Relaxed structures from a DFT study of interstitial B in GeSi3 (P-4m2)

They can include metastable forms and reference structures, such as a clean host or a free molecule. Learned potentials proposed many of the starting structures, and made any amorphous part.

A periodic cell (BGe24Si72, atomic moments summing to 0.5 μB), relaxed in r2SCAN:
97
Lattice="7.7711 0 -10.9852 3.8855 11.6566 -5.4926 7.7711 3.8855 10.9852" pbc="T T T"
Si 9.691 7.752 -12.354
Si 9.718 11.651 -12.403
Si 13.599 11.66 -12.392
Ge 11.653 7.761 -10.978
Ge 7.777 11.608 -10.986
Ge 11.655 11.648 -10.99
Ge 7.748 7.762 -10.949
Si 7.769 1.824 -9.765
Si 7.767 5.815 -9.575
Si 11.655 5.816 -9.581
Si 11.651 9.709 -9.584
Si 7.744 9.706 -9.54
Si 15.567 13.613 -9.542
Si 9.674 1.902 -8.309
Si 5.831 5.807 -8.243
Si 9.711 5.812 -8.238
Si 9.705 9.707 -8.242
Si 13.596 9.721 -8.249
Si 5.776 9.768 -8.148
Si 5.857 3.841 -6.936
Si 9.694 3.842 -6.931
Si 5.817 7.736 -6.878
Si 9.703 7.763 -6.906
Si 13.591 7.779 -6.913
Si 9.667 11.645 -6.895
Si 13.584 11.66 -6.899
Si 5.708 11.857 -6.849
Ge 7.773 3.868 -5.5
Ge 11.641 3.862 -5.51
Ge 7.768 7.752 -5.49
Ge 11.646 7.784 -5.511
Ge 15.533 11.649 -5.495
Ge 7.703 11.682 -5.491
Ge 11.627 11.658 -5.5
Ge 3.884 7.505 -5.425
Si 3.904 1.89 -4.11
Si 7.773 1.931 -4.089
Si 7.774 5.806 -4.091
Si 11.631 5.831 -4.134
Si 7.759 9.712 -4.108
Si 11.646 9.72 -4.096
Si 15.534 9.714 -4.084
Si 11.666 13.592 -4.086
Si 15.555 13.607 -4.111
Si 3.895 5.626 -4.021
Si 3.89 9.406 -3.897
Si 9.719 5.827 -2.752
Si 13.588 5.922 -2.824
Si 9.703 9.722 -2.754
Si 13.613 13.611 -2.755
Si 5.83 1.925 -2.747
Si 9.718 1.947 -2.747
Si 5.851 5.784 -2.722
Si 5.872 9.676 -2.697
Si 13.587 9.747 -2.749
Si 17.47 9.703 -2.729
Si 17.448 13.563 -2.707
Si 1.931 3.898 -1.391
Si 5.858 3.855 -1.384
Si 9.762 3.888 -1.404
Si 13.718 4.108 -1.361
Si 5.839 7.731 -1.38
Si 9.71 7.773 -1.412
Si 13.601 7.812 -1.417
Si 9.712 11.663 -1.403
Si 13.603 11.679 -1.4
B 15.541 4.463 -0.361
Ge 3.894 3.876 -0.002
Ge 7.812 3.874 0.008
Ge 11.726 3.92 -0.003
Ge 7.782 7.753 0.012
Ge 11.657 7.779 -0.012
Ge 15.532 7.772 0.007
Ge 7.777 11.674 0.011
Ge 11.656 11.676 0
Si 3.893 1.944 1.417
Si 7.779 5.814 1.412
Si 11.652 5.841 1.408
Si 7.767 9.713 1.393
Si 11.661 9.722 1.392
Si 11.658 13.611 1.418
Si 5.828 5.825 2.745
Si 13.64 5.786 2.674
Si 9.714 9.715 2.729
Si 5.838 1.951 2.751
Si 9.715 5.828 2.752
Si 9.77 13.668 2.838
Si 5.828 3.888 4.094
Si 9.722 3.887 4.09
Si 9.718 7.775 4.076
Si 9.717 11.635 4.105
Ge 11.644 14.049 4.809
Ge 7.775 3.885 5.488
Ge 11.677 7.672 5.452
Ge 7.769 7.798 5.462
Si 7.77 5.858 6.847
Si 9.715 5.906 8.174

A periodic cell (BGe12Si36, charge +1), relaxed in r2SCAN:
49
Lattice="-3.8855 -7.7711 -5.4926 3.8855 -7.7711 5.4926 -7.7711 3.8855 5.4926" pbc="T T T"
Si -5.781 -5.828 -2.766
Si -1.986 -5.841 -2.78
Si -1.938 -11.581 -1.409
Si -5.836 -7.729 -1.377
Si -1.956 -7.725 -1.375
Si -5.839 -3.877 -1.421
Si -1.992 -3.907 -1.421
Ge 0.006 -11.687 0.017
Ge -3.869 -11.603 0.007
Ge -3.9 -7.75 0.041
Ge -0.002 -7.762 0.019
Ge -7.768 -7.729 0.038
Ge -7.783 -3.862 0.027
Ge -3.911 -3.865 0.022
B -0.013 -15.463 0.053
Ge -0.024 -3.953 0.092
Si -0.008 -13.761 1.267
Si -3.896 -9.695 1.443
Si -0.038 -9.712 1.404
Si -7.764 -5.788 1.425
Si -3.886 -5.803 1.425
Si -7.776 -1.922 1.428
Si -3.891 -1.924 1.425
Si -0.01 -1.723 1.4
Si 0.007 -5.902 1.522
Si -9.708 -5.749 2.748
Si -5.854 -9.656 2.79
Si -1.951 -9.685 2.776
Si 1.916 -9.639 2.762
Si -5.824 -5.775 2.773
Si -1.961 -5.805 2.799
Si 1.982 -5.786 2.809
Si -5.834 -1.913 2.766
Si -1.951 -1.883 2.761
Si -1.922 -7.75 4.122
Si -5.822 -7.711 4.108
Si -5.826 -3.842 4.11
Si -1.914 -3.837 4.088
Si -5.811 0.02 4.106
Si -5.962 -11.496 4.276
Si 2.072 -7.631 4.288
Ge -7.746 2.174 4.305
Ge -3.874 -7.761 5.516
Ge 0.016 -7.742 5.549
Ge -3.867 -3.825 5.486
Si -3.868 -5.781 6.862
Si 0.056 -5.769 6.894
Si -3.883 -1.907 6.912
Si -1.89 -5.738 8.245

A periodic cell (BGe24Si72, charge +1), relaxed in r2SCAN:
97
Lattice="7.7711 0 -10.9852 3.8855 11.6566 -5.4926 7.7711 3.8855 10.9852" pbc="T T T"
Si 9.742 7.788 -12.405
Si 9.709 11.673 -12.383
Si 13.612 11.669 -12.374
B 7.76 0.07 -10.966
Ge 11.664 7.771 -10.987
Ge 11.657 11.655 -10.988
Si 7.772 1.75 -9.716
Si 7.778 5.791 -9.6
Si 11.657 5.832 -9.584
Si 7.832 9.713 -9.612
Si 11.67 9.718 -9.585
Si 15.488 13.631 -9.605
Si 9.686 1.9 -8.292
Si 5.838 5.802 -8.254
Si 9.709 5.813 -8.253
Si 5.882 9.737 -8.257
Si 9.738 9.703 -8.234
Si 13.604 9.712 -8.241
Si 5.849 3.852 -6.92
Si 9.683 3.86 -6.938
Si 5.854 7.731 -6.892
Si 9.727 7.755 -6.899
Si 13.598 7.771 -6.899
Si 9.69 11.652 -6.898
Si 13.582 11.659 -6.9
Si 5.717 11.773 -6.739
Ge 7.772 3.878 -5.503
Ge 11.631 3.89 -5.532
Ge 7.792 7.76 -5.488
Ge 11.666 7.764 -5.488
Ge 7.755 11.66 -5.468
Ge 11.638 11.654 -5.492
Ge 15.525 11.655 -5.493
Ge 3.888 7.688 -5.404
Si 3.876 1.927 -4.065
Si 7.759 1.945 -4.093
Si 7.777 5.817 -4.09
Si 11.662 5.813 -4.087
Si 7.782 9.711 -4.089
Si 11.659 9.716 -4.089
Si 15.54 9.718 -4.089
Si 3.89 9.938 -4.098
Si 11.661 13.599 -4.086
Si 15.538 13.602 -4.088
Si 3.899 5.734 -4.011
Si 9.722 5.821 -2.753
Si 5.842 9.742 -2.759
Si 17.48 13.629 -2.76
Si 5.825 1.935 -2.745
Si 9.692 1.944 -2.746
Si 5.856 5.811 -2.723
Si 13.618 5.839 -2.743
Si 9.721 9.709 -2.746
Si 13.601 9.722 -2.749
Si 17.467 9.71 -2.73
Si 13.599 13.6 -2.747
Si 1.936 3.901 -1.383
Si 5.852 3.872 -1.387
Si 9.739 3.888 -1.405
Si 5.815 7.785 -1.421
Si 9.712 7.767 -1.409
Si 13.599 7.786 -1.406
Si 9.717 11.66 -1.406
Si 13.607 11.664 -1.407
Si 13.713 4.005 -1.245
Ge 3.897 3.884 0
Ge 7.8 3.883 0.009
Ge 11.672 3.891 0.02
Ge 15.537 7.695 -0.002
Ge 7.766 7.78 -0.018
Ge 11.653 7.765 -0.01
Ge 11.662 11.642 -0.016
Ge 15.554 11.629 -0.027
Ge 7.789 11.657 0.007
Si 3.893 1.953 1.417
Si 7.769 5.84 1.397
Si 11.656 5.839 1.414
Si 7.772 9.716 1.404
Si 11.664 9.711 1.398
Si 11.659 13.604 1.365
Si 5.837 1.945 2.747
Si 5.827 5.828 2.738
Si 9.711 5.836 2.742
Si 13.632 5.789 2.696
Si 9.721 9.695 2.734
Si 9.672 13.645 2.737
Si 5.821 3.891 4.085
Si 9.713 3.893 4.083
Si 9.709 7.77 4.096
Si 9.695 11.632 4.091
Ge 11.668 13.817 4.294
Ge 7.768 3.897 5.473
Ge 11.654 3.896 5.483
Ge 11.661 7.73 5.471
Ge 7.767 7.777 5.486
Si 7.77 5.838 6.887
Si 9.685 5.849 8.255

A periodic cell (BGe12Si36, charge +1), relaxed in r2SCAN:
49
Lattice="-3.8855 -7.7711 -5.4926 3.8855 -7.7711 5.4926 -7.7711 3.8855 5.4926" pbc="T T T"
B -3.889 -7.778 -4.294
Si -3.878 -5.875 -3.848
Si -5.893 -5.802 -2.658
Si -1.874 -9.739 -2.648
Si -1.923 -11.722 -1.397
Si -5.848 -7.765 -1.37
Si -1.915 -7.759 -1.388
Si -5.852 -3.851 -1.365
Si -1.948 -3.826 -1.375
Ge -3.871 -7.743 -0.026
Ge -7.794 -3.874 0.04
Ge -3.895 -3.877 0.024
Si -0.031 -9.801 1.321
Si -3.842 -9.695 1.328
Si -0.036 -5.76 1.321
Si -7.787 -5.836 1.407
Si -3.895 -5.83 1.403
Si -7.778 -1.913 1.396
Si -3.888 -1.942 1.413
Si -0.002 -1.91 1.639
Si -5.788 -9.657 2.623
Si -1.935 -9.727 2.722
Si -5.842 -5.836 2.748
Si -1.939 -5.822 2.724
Si -5.84 -1.928 2.748
Si -2.011 -1.961 2.841
Si -9.636 -1.896 2.843
Si -5.619 -11.655 3.842
Si 1.761 -7.789 3.823
Si -1.909 -7.777 4.044
Si -5.825 -7.8 4.062
Si -5.839 -3.886 4.073
Si -1.964 -3.922 4.106
Si -5.834 0.026 4.075
Ge -3.865 -7.789 5.437
Ge -7.757 -7.943 5.487
Ge 0.028 -7.798 5.472
Ge -7.766 -3.892 5.496
Ge -3.906 -3.904 5.486
Ge 0.009 -3.892 5.467
Ge -3.909 0.013 5.494
Ge -7.771 0.154 5.49
Si -3.886 -5.86 6.839
Si 0.052 -5.845 6.833
Si -3.891 -1.947 6.846
Si -5.861 -5.913 8.119
Si -1.903 -5.89 8.125
Si -5.867 -1.892 8.126
Ge -3.869 -3.883 10.224

A periodic cell (BGe24Si72, charge +1), relaxed in r2SCAN:
97
Lattice="7.7711 0 -10.9852 3.8855 11.6566 -5.4926 7.7711 3.8855 10.9852" pbc="T T T"
B 11.662 11.649 -15.309
Si 9.657 9.686 -13.638
Si 9.712 7.723 -12.357
Si 13.616 11.643 -12.351
Si 9.703 11.655 -12.348
Ge 7.776 3.76 -10.973
Ge 7.773 7.697 -10.988
Ge 11.665 7.764 -10.968
Ge 7.768 11.657 -10.966
Ge 11.661 11.657 -10.968
Si 7.773 5.752 -9.581
Si 11.666 5.82 -9.578
Si 7.81 9.667 -9.631
Si 11.669 9.712 -9.576
Si 15.515 13.581 -9.621
Si 7.781 1.903 -9.363
Si 5.831 5.835 -8.24
Si 9.718 5.823 -8.245
Si 9.717 9.718 -8.249
Si 13.614 9.72 -8.242
Si 13.608 13.597 -8.232
Si 5.775 1.967 -8.148
Si 9.786 1.955 -8.148
Si 6.047 11.658 -7.137
Si 5.828 3.931 -6.866
Si 9.733 3.915 -6.864
Si 5.836 7.784 -6.892
Si 9.7 7.778 -6.921
Si 13.598 7.774 -6.914
Si 9.719 11.655 -6.893
Si 13.603 11.655 -6.893
Ge 7.78 3.891 -5.477
Ge 11.677 3.892 -5.489
Ge 3.894 3.957 -5.489
Ge 7.777 7.766 -5.494
Ge 11.642 7.788 -5.534
Ge 3.894 7.89 -5.475
Ge 7.779 11.655 -5.472
Ge 11.664 11.654 -5.488
Ge 15.549 11.653 -5.497
Si 7.78 1.945 -4.079
Si 3.932 1.99 -4.129
Si 7.775 5.831 -4.08
Si 3.887 5.9 -4.079
Si 11.625 5.86 -4.136
Si 7.772 9.698 -4.087
Si 11.666 9.702 -4.099
Si 15.554 9.704 -4.103
Si 11.666 13.599 -4.094
Si 15.559 13.587 -4.091
Si 3.892 9.744 -3.865
Si 13.576 5.899 -2.848
Si 9.724 9.71 -2.757
Si 13.616 9.702 -2.758
Si 9.72 13.591 -2.755
Si 13.613 13.597 -2.754
Si 5.839 1.945 -2.739
Si 1.942 5.818 -2.745
Si 5.834 5.84 -2.74
Si 9.72 5.836 -2.742
Si 5.898 9.682 -2.656
Si 13.407 3.892 -1.647
Si 1.951 3.87 -1.398
Si 5.836 3.89 -1.407
Si 9.726 3.888 -1.403
Si 9.726 7.775 -1.402
Si 13.611 7.76 -1.406
Si 9.715 11.649 -1.417
Si 13.615 11.644 -1.42
Si 5.863 7.738 -1.347
Ge 3.896 3.887 -0.004
Ge 7.781 3.885 -0.003
Ge 11.671 3.886 0.014
Ge 7.809 7.763 0.033
Ge 11.671 7.771 -0.005
Ge 7.787 11.634 0
Ge 11.666 11.64 -0.032
Si 3.886 1.953 1.404
Si 7.792 5.815 1.413
Si 11.675 5.838 1.405
Si 7.795 9.714 1.419
Si 11.67 9.715 1.393
Si 11.666 13.59 1.352
Si 5.841 5.825 2.744
Si 9.734 5.825 2.75
Si 9.694 13.536 2.652
Si 13.637 13.531 2.652
Si 9.741 9.725 2.752
Si 5.832 3.88 4.075
Si 9.735 3.882 4.083
Si 9.736 7.78 4.081
Si 9.725 11.672 4.097
Ge 7.781 3.886 5.462
Ge 7.778 7.781 5.456
Si 7.782 5.836 6.847
Si 9.755 5.896 8.145
Ge 7.784 3.891 10.211

A periodic cell (BGe24Si72, charge -1), relaxed in r2SCAN:
97
Lattice="7.7711 0 -10.9852 3.8855 11.6566 -5.4926 7.7711 3.8855 10.9852" pbc="T T T"
Si 9.695 7.791 -12.397
Si 9.72 11.669 -12.391
Si 13.65 11.654 -12.363
Ge 7.781 0.023 -10.963
Ge 7.774 3.879 -10.986
Ge 11.642 7.812 -11.001
Ge 11.673 11.675 -10.996
Si 7.771 5.829 -9.579
Si 11.641 5.868 -9.622
Si 7.774 9.725 -9.576
Si 11.654 9.743 -9.579
Si 15.55 13.557 -9.571
Si 7.871 1.961 -9.542
Si 5.875 1.944 -8.246
Si 9.925 1.94 -8.231
Si 5.855 5.804 -8.196
Si 9.718 5.827 -8.246
Si 5.836 9.749 -8.226
Si 9.717 9.722 -8.237
Si 13.607 13.585 -8.229
Si 13.522 9.695 -8.136
Si 5.86 3.869 -6.868
Si 9.747 3.877 -6.904
Si 5.829 7.79 -6.896
Si 9.719 7.776 -6.898
Si 5.856 11.691 -6.85
Si 9.716 11.661 -6.881
Si 13.555 11.682 -6.85
Si 13.551 7.769 -6.835
Ge 11.733 3.793 -5.581
Ge 3.893 0.007 -5.491
Ge 3.903 3.876 -5.476
Ge 7.809 3.887 -5.489
Ge 3.888 7.783 -5.488
Ge 7.779 7.815 -5.498
Ge 15.519 11.668 -5.496
Ge 11.625 7.745 -5.443
Ge 11.613 11.709 -5.424
Ge 7.814 11.759 -5.438
Si 3.897 1.943 -4.071
Si 7.786 1.953 -4.08
Si 3.89 5.842 -4.091
Si 11.676 5.765 -4.109
Si 7.794 5.857 -4.109
Si 3.876 9.73 -4.076
Si 11.633 9.729 -4.065
Si 15.512 9.73 -4.102
Si 7.775 9.766 -4.073
Si 15.481 13.601 -4.076
Si 11.486 13.691 -4.027
Si 5.853 5.85 -2.772
Si 9.735 5.776 -2.763
Si 17.458 9.745 -2.786
Si 17.45 13.612 -2.755
Si 5.842 1.944 -2.736
Si 13.594 5.809 -2.741
Si 9.703 9.627 -2.712
Si 5.828 9.719 -2.734
Si 13.58 9.708 -2.736
Si 13.505 13.6 -2.749
Si 8.755 13.169 -1.836
Si 1.885 3.917 -1.481
Si 5.856 3.923 -1.438
Si 9.721 3.875 -1.411
Si 13.607 3.878 -1.381
Si 9.712 7.7 -1.396
Si 5.831 7.778 -1.401
Si 13.598 7.761 -1.397
Si 13.578 11.659 -1.398
Si 9.697 11.253 -1.045
Ge 3.845 3.994 -0.148
Ge 7.793 3.881 -0.021
Ge 11.653 3.879 0.007
Ge 7.766 7.745 0.012
Ge 11.657 7.757 0.01
Ge 15.528 11.662 0.002
Ge 11.72 11.611 0.111
Ge 7.681 11.464 0.222
Si 4.069 2.178 1.331
Si 7.777 5.82 1.394
Si 11.681 5.821 1.419
Si 11.652 13.626 1.411
Si 11.678 9.668 1.475
Si 7.7 9.568 1.585
B 5.859 2.491 2.318
Si 9.722 5.819 2.749
Si 5.814 5.909 2.711
Si 9.715 9.676 2.803
Si 9.714 13.587 2.762
Si 5.858 3.89 3.836
Si 9.719 3.876 4.095
Si 9.719 7.742 4.129
Si 9.709 11.651 4.108
Ge 7.717 3.857 5.402
Ge 7.756 7.756 5.508
Si 7.742 5.784 6.869
Si 9.696 5.814 8.215

A periodic cell (BGe12Si36, charge -1), relaxed in r2SCAN:
49
Lattice="-3.8855 -7.7711 -5.4926 3.8855 -7.7711 5.4926 -7.7711 3.8855 5.4926" pbc="T T T"
Si -5.752 -5.639 -3.082
Si -5.985 -7.601 -1.622
Si -5.81 -3.824 -1.555
Si -1.891 -11.587 -1.443
Si -1.945 -7.713 -1.416
Si -1.925 -3.841 -1.42
Ge -3.981 -7.688 -0.109
Ge -7.689 -3.846 -0.054
Ge -3.905 -3.766 -0.066
Ge -3.783 -11.733 0.043
Ge -7.798 -7.716 -0.008
Ge -0.104 -3.9 0.13
Si -3.859 -9.672 1.318
Si -3.875 -5.747 1.315
Si 0.165 -13.522 1.352
Si 0.031 -9.678 1.359
Si -7.739 -5.768 1.375
Si -7.695 -1.924 1.385
Si 0.018 -1.89 1.411
Si -3.857 -1.729 1.36
Si -0.018 -5.838 1.462
Si -4.137 0.939 2.346
Si -5.774 -9.677 2.709
Si -1.913 -9.602 2.699
Si -9.67 -5.756 2.722
Si -5.781 -5.768 2.702
Si -1.973 -5.765 2.749
Si -9.609 -1.896 2.745
Si -1.933 -1.878 2.728
Si -5.785 -1.868 2.752
Si -5.74 -7.72 4.028
Si 2.106 -7.746 3.964
Si -5.787 -11.589 4.105
Si -1.858 -7.678 4.08
Si -5.794 -3.835 4.06
Si -1.868 -3.828 4.092
Si -5.98 -0.029 4.243
Ge -7.689 -7.714 5.43
Ge 0.22 -7.55 5.35
Ge -7.706 -11.6 5.498
Ge -3.803 -7.762 5.465
Ge -7.758 -3.839 5.478
Ge -3.835 -3.846 5.474
B 0.593 -5.741 6.455
Si -3.871 -5.819 6.841
Si -3.841 -1.894 6.864
Si -5.782 -5.818 8.173
Si -5.775 -1.874 8.202
Si -2.231 -5.839 8.505

A periodic cell (BGe24Si72, charge -1), relaxed in r2SCAN:
97
Lattice="7.7711 0 -10.9852 3.8855 11.6566 -5.4926 7.7711 3.8855 10.9852" pbc="T T T"
Si 9.737 9.684 -13.694
Si 9.718 11.646 -12.378
Si 13.593 11.654 -12.387
Si 9.765 7.728 -12.339
Ge 7.791 3.878 -10.989
Ge 7.78 7.759 -10.986
Ge 7.765 11.647 -10.975
Ge 11.657 11.599 -10.972
Ge 11.729 7.618 -10.917
Si 7.8 1.939 -9.572
Si 7.65 5.814 -9.594
Si 11.65 9.634 -9.586
Si 7.767 9.701 -9.577
Si 15.558 13.592 -9.598
Si 11.321 4.81 -8.649
Si 13.59 9.721 -8.253
Si 13.617 13.589 -8.252
Si 5.868 1.937 -8.231
Si 9.708 1.964 -8.201
Si 9.708 9.693 -8.235
Si 9.325 5.763 -8.006
Si 13.608 7.727 -7.006
Si 5.805 3.872 -6.875
Si 5.815 7.782 -6.9
Si 9.674 7.77 -6.868
Si 9.682 11.624 -6.857
Si 5.84 11.661 -6.887
Si 13.604 11.659 -6.906
Si 9.545 3.823 -6.736
Ge 11.62 3.893 -5.495
Ge 11.679 7.737 -5.549
Ge 3.882 7.772 -5.486
Ge 7.747 7.798 -5.47
Ge 3.897 11.653 -5.487
Ge 11.661 11.658 -5.504
Ge 15.545 11.655 -5.502
Ge 7.655 3.806 -5.352
Ge 7.752 11.728 -5.446
Si 3.884 1.933 -4.071
Si 3.898 5.827 -4.081
Si 7.768 5.834 -4.077
Si 11.662 5.827 -4.094
Si 3.895 9.712 -4.077
Si 11.678 9.694 -4.134
Si 15.542 9.695 -4.127
Si 7.765 9.752 -4.083
Si 11.671 13.598 -4.091
Si 15.569 13.582 -4.074
Si 7.74 1.848 -4.024
Si 13.61 5.823 -2.758
Si 9.738 9.724 -2.782
Si 13.61 9.707 -2.768
Si 17.477 9.72 -2.763
Si 5.817 1.883 -2.712
Si 1.952 1.964 -2.715
Si 9.726 5.838 -2.749
Si 5.847 5.855 -2.738
Si 5.844 9.721 -2.743
Si 13.613 13.601 -2.747
Si 5.933 3.876 -1.459
Si 1.994 3.935 -1.381
Si 9.761 3.876 -1.423
Si 13.623 3.878 -1.414
Si 5.832 7.795 -1.402
Si 9.741 7.794 -1.426
Si 13.621 7.766 -1.418
Si 9.728 11.673 -1.439
Si 13.609 11.651 -1.414
Ge 4.029 4.036 -0.074
Ge 7.841 3.881 -0.011
Ge 11.695 3.869 0.001
Ge 7.804 7.781 -0.035
Ge 11.679 7.776 -0.008
Ge 7.786 11.652 -0.022
Ge 11.658 11.664 -0.013
B 4.489 5.887 1.042
Si 3.875 2.106 1.428
Si 7.957 5.842 1.36
Si 11.729 5.824 1.392
Si 7.759 9.712 1.386
Si 11.612 9.719 1.399
Si 11.654 13.632 1.359
Si 5.934 5.886 2.457
Si 5.83 1.978 2.73
Si 9.823 5.822 2.748
Si 9.684 9.709 2.741
Si 9.732 13.595 2.729
Si 13.584 13.614 2.734
Si 13.527 9.708 2.759
Si 5.702 3.995 3.938
Si 9.709 3.886 4.094
Si 9.715 7.764 4.085
Si 9.718 11.656 4.08
Ge 7.696 3.924 5.422
Ge 7.747 7.741 5.45
Ge 11.639 7.765 5.508
Si 7.788 5.824 6.891

A periodic cell (BGe12Si36, atomic moments summing to 0.4 μB), relaxed in r2SCAN:
49
Lattice="-3.8855 -7.7711 -5.4926 3.8855 -7.7711 5.4926 -7.7711 3.8855 5.4926" pbc="T T T"
Si -1.968 -9.71 -2.73
Si -5.876 -5.837 -2.744
Si -1.972 -5.829 -2.736
Si -2.025 -11.648 -1.378
Si -5.855 -7.769 -1.401
Si -1.938 -7.769 -1.395
Si -5.874 -3.887 -1.424
Si -1.964 -3.878 -1.42
Ge -3.913 -3.835 -0.05
Ge -0.077 -11.672 0.029
Ge -7.783 -7.761 0.021
Ge -3.902 -7.783 0.009
Ge -7.791 -3.873 0.02
Ge -0.035 -3.884 0.012
Si -0.041 -13.613 1.42
Si -3.945 -9.724 1.401
Si -0.04 -9.722 1.405
Si -7.779 -5.816 1.419
Si -3.91 -5.753 1.353
Si -0.03 -5.842 1.385
Si -7.8 -1.934 1.415
Si -3.912 -1.925 1.386
Si -0.025 -1.938 1.405
Si -1.993 -9.725 2.74
Si -5.843 -1.902 2.735
Si -1.98 -1.912 2.734
Si -5.857 -9.72 2.781
Si 1.899 -9.709 2.756
Si -5.816 -5.892 2.806
Si -2.003 -5.877 2.761
Si 1.881 -5.809 2.774
B -3.966 -4.785 3.26
Si -5.732 -3.853 4.029
Si -2.118 -3.876 4.012
Si -5.857 -11.662 4.105
Si -5.884 -7.81 4.129
Si -1.994 -7.804 4.094
Si 1.904 -7.765 4.085
Si -5.852 0.005 4.111
Ge -3.93 -7.765 5.514
Ge -0.038 -7.758 5.486
Ge 3.848 -7.771 5.497
Ge -7.742 -3.907 5.48
Ge -0.126 -3.886 5.476
Ge -3.923 -3.872 5.623
Si -3.924 -5.844 6.94
Si -0.05 -5.822 6.883
Si -3.928 -1.889 6.959
Si -1.969 -5.832 8.267

A periodic cell (BGe24Si72, atomic moments summing to 0.4 μB), relaxed in r2SCAN:
97
Lattice="7.7711 0 -10.9852 3.8855 11.6566 -5.4926 7.7711 3.8855 10.9852" pbc="T T T"
Si 9.586 7.783 -12.453
Si 9.714 11.667 -12.396
Si 13.605 11.658 -12.386
Ge 7.77 3.885 -10.983
Ge 11.595 7.758 -11.018
Ge 11.656 11.653 -10.99
Ge 7.77 7.783 -10.864
Si 7.771 1.95 -9.573
Si 11.653 5.837 -9.587
Si 11.649 9.707 -9.596
Si 15.552 13.608 -9.59
Si 7.765 5.805 -9.533
Si 7.777 9.781 -9.527
Si 13.597 9.714 -8.261
Si 9.717 1.941 -8.238
Si 9.726 5.82 -8.23
Si 9.733 9.728 -8.224
Si 5.815 3.886 -6.891
Si 9.715 3.884 -6.889
Si 5.824 7.775 -6.898
Si 9.712 7.776 -6.895
Si 13.597 7.78 -6.906
Si 5.822 11.657 -6.883
Si 9.72 11.674 -6.887
Si 13.58 11.674 -6.935
Ge 15.545 11.711 -5.583
Ge 7.763 3.891 -5.502
Ge 11.66 3.89 -5.499
Ge 7.767 7.778 -5.499
Ge 11.662 7.782 -5.5
Ge 7.773 11.659 -5.492
Ge 11.667 11.677 -5.496
Si 15.557 9.802 -4.152
Si 3.881 1.956 -4.087
Si 7.765 1.953 -4.102
Si 3.885 5.842 -4.097
Si 7.764 5.839 -4.097
Si 11.661 5.84 -4.098
Si 3.887 9.728 -4.092
Si 7.773 9.72 -4.088
Si 11.674 9.735 -4.093
Si 11.655 13.63 -4.1
Si 15.542 13.615 -4.118
Si 5.828 1.949 -2.753
Si 9.71 1.956 -2.774
Si 5.823 5.837 -2.752
Si 9.711 5.834 -2.763
Si 13.605 5.81 -2.76
Si 9.723 9.721 -2.754
Si 13.603 13.644 -2.783
Si 17.475 13.623 -2.774
Si 5.828 9.711 -2.747
Si 13.635 9.664 -2.719
B 15.498 10.776 -2.255
Si 13.709 11.697 -1.466
Si 1.947 3.854 -1.394
Si 5.822 3.896 -1.412
Si 9.712 3.897 -1.42
Si 13.607 3.885 -1.414
Si 13.593 7.732 -1.395
Si 5.803 7.775 -1.401
Si 9.706 7.779 -1.412
Si 9.737 11.663 -1.408
Ge 3.891 3.88 0.004
Ge 7.769 3.904 -0.02
Ge 11.655 3.892 -0.025
Ge 15.536 3.893 -0.001
Ge 7.759 7.779 -0.012
Ge 11.643 7.766 -0.002
Ge 11.708 11.64 -0.03
Ge 7.785 11.661 -0.01
Si 3.891 1.944 1.412
Si 7.768 5.843 1.397
Si 11.66 5.831 1.398
Si 7.775 9.723 1.395
Si 11.664 9.713 1.395
Si 11.677 13.6 1.383
Si 5.837 1.944 2.744
Si 5.827 5.829 2.738
Si 9.716 5.841 2.732
Si 13.595 5.833 2.743
Si 9.72 9.712 2.729
Si 9.735 13.61 2.716
Si 13.584 9.703 2.759
Si 13.59 13.606 2.756
Si 9.734 11.673 4.046
Si 5.833 3.892 4.087
Si 9.718 3.908 4.078
Si 9.714 7.786 4.083
Ge 7.781 3.881 5.477
Ge 11.658 3.901 5.484
Ge 7.766 7.763 5.49
Ge 11.646 7.776 5.492
Ge 11.649 11.669 5.482
Si 7.774 5.822 6.895
Si 9.712 5.809 8.236
Si 9.701 9.668 8.253

A periodic cell (BGe12Si36, charge +1), relaxed in HSE06:
49
Lattice="-3.8855 -7.7711 -5.4926 3.8855 -7.7711 5.4926 -7.7711 3.8855 5.4926" pbc="T T T"
Si -1.958 -9.712 -2.719
Si -5.812 -5.843 -2.712
B -1.956 -5.804 -2.713
Si -1.953 -4.061 -1.544
Si -1.947 -11.705 -1.356
Si -5.829 -7.793 -1.396
Si -1.955 -7.625 -1.403
Si -5.755 -3.863 -1.444
Ge -3.897 -7.757 0.012
Ge -7.699 -3.853 -0.017
Ge -3.839 -3.913 -0.032
Ge -0.044 -3.919 -0.048
Si -3.859 -9.717 1.389
Si 0.016 -9.689 1.367
Si -7.766 -5.834 1.399
Si -3.895 -5.821 1.405
Si -0.012 -5.818 1.4
Si -3.895 -1.967 1.373
Si -0.032 -1.983 1.375
Si 0.1 -13.511 1.54
Si -7.873 -1.846 1.535
Si -9.694 -3.57 1.572
Si -5.81 -9.705 2.729
Si -1.916 -9.694 2.723
Si 1.939 -5.838 2.743
Si -1.959 -1.96 2.744
Si -5.83 -5.824 2.755
Si -1.955 -5.841 2.757
Si -5.837 -1.959 2.764
Si -5.804 -11.654 4.062
Si -5.823 -7.774 4.079
Si -1.945 -7.787 4.105
Si 1.894 -7.795 4.057
Si -5.813 -3.892 4.094
Si -1.942 -3.897 4.088
Si -5.831 -0.012 4.098
Ge -7.743 -7.769 5.504
Ge -3.908 -7.757 5.507
Ge -0.005 -7.776 5.506
Ge 3.849 -7.748 5.484
Ge -7.756 -3.852 5.477
Ge -3.875 -3.875 5.502
Ge -0.014 -3.895 5.512
Ge -3.889 -0.006 5.498
Si -3.874 -5.813 6.893
Si 0.023 -5.836 6.9
Si -3.883 -1.942 6.899
Si -5.817 -5.891 8.232
Si -1.927 -5.848 8.242
